Relaxed structures from a DFT study of gaseous Zr(OtBu)2; name: bis(tert-butoxo)zirconium

They can include metastable forms and fragments. An ion may have rearranged or come apart. Learned potentials proposed many of the starting structures.

The neutral form of Zr(OtBu)2 (8 C, 18 H, 2 O and 1 Zr atoms, singlet), relaxed in ωB97X-D3(BJ):
29
pbc="F F F"
Zr -0.83 -0.629 1.896
C -1.418 3.539 1.486
C -0.73 2.416 0.708
C 0.77 2.682 0.572
C -1.378 2.223 -0.665
O -0.897 1.213 1.448
H -2.489 3.315 1.608
H -0.967 3.64 2.485
H -1.319 4.5 0.956
H 1.233 2.771 1.567
H 0.956 3.613 0.013
H 1.258 1.852 0.036
H -1.286 3.136 -1.275
H -2.446 1.983 -0.551
H -0.891 1.395 -1.203
C -0.213 -3.784 -0.752
C 0.575 -2.537 -0.351
C 0.574 -1.502 -1.478
C 2.004 -2.898 0.058
O -0.069 -1.962 0.78
H 0.247 -4.274 -1.625
H -1.249 -3.513 -1.008
H -0.238 -4.502 0.081
H -0.46 -1.22 -1.735
H 1.061 -1.9 -2.382
H 1.115 -0.595 -1.163
H 2.548 -1.995 0.379
H 2.549 -3.355 -0.783
H 1.991 -3.61 0.897

The cation of Zr(OtBu)2 (8 C, 18 H, 2 O and 1 Zr atoms, charge +1, doublet), relaxed in ωB97X-D3(BJ):
29
pbc="F F F"
Zr -2.123 -0.684 0.746
C -0.128 2.172 -0.901
C -0.77 2.279 0.478
C -1.745 3.448 0.565
C 0.27 2.317 1.592
O -1.555 1.065 0.676
H 0.542 1.3 -0.954
H -0.897 2.081 -1.684
H 0.468 3.073 -1.11
H -2.515 3.374 -0.218
H -1.205 4.396 0.426
H -2.235 3.474 1.55
H 0.893 3.218 1.493
H 0.929 1.437 1.543
H -0.216 2.343 2.579
C 0.397 -3.883 -0.072
C 0.438 -2.386 -0.361
C 0.465 -2.093 -1.857
C 1.576 -1.693 0.379
O -0.808 -1.828 0.155
H 1.315 -4.361 -0.444
H -0.463 -4.354 -0.572
H 0.328 -4.069 1.011
H -0.393 -2.562 -2.363
H 1.387 -2.495 -2.302
H 0.439 -1.008 -2.043
H 1.566 -0.609 0.184
H 2.544 -2.091 0.04
H 1.497 -1.862 1.464

The anion of Zr(OtBu)2 (8 C, 18 H, 2 O and 1 Zr atoms, charge -1, doublet), relaxed in ωB97X-D3(BJ):
29
pbc="F F F"
Zr 0.002 -0.08 -0.016
C -1.75 -0.43 -3.757
C -2.151 0.443 -2.557
C -2.097 1.928 -2.947
C -3.568 0.074 -2.091
O -1.258 0.215 -1.515
H -0.724 -0.18 -4.07
H -1.764 -1.492 -3.463
H -2.433 -0.286 -4.613
H -1.073 2.193 -3.255
H -2.792 2.158 -3.775
H -2.359 2.549 -2.076
H -3.839 0.683 -1.214
H -4.316 0.237 -2.887
H -3.594 -0.985 -1.786
C 3.439 0.314 2.231
C 2.152 -0.461 2.554
C 2.47 -1.952 2.74
C 1.506 0.102 3.83
O 1.26 -0.317 1.495
H 4.181 0.23 3.045
H 3.201 1.378 2.072
H 3.882 -0.075 1.301
H 3.178 -2.118 3.572
H 1.54 -2.507 2.945
H 2.907 -2.356 1.813
H 1.256 1.164 3.681
H 0.57 -0.439 4.041
H 2.178 0.01 4.702
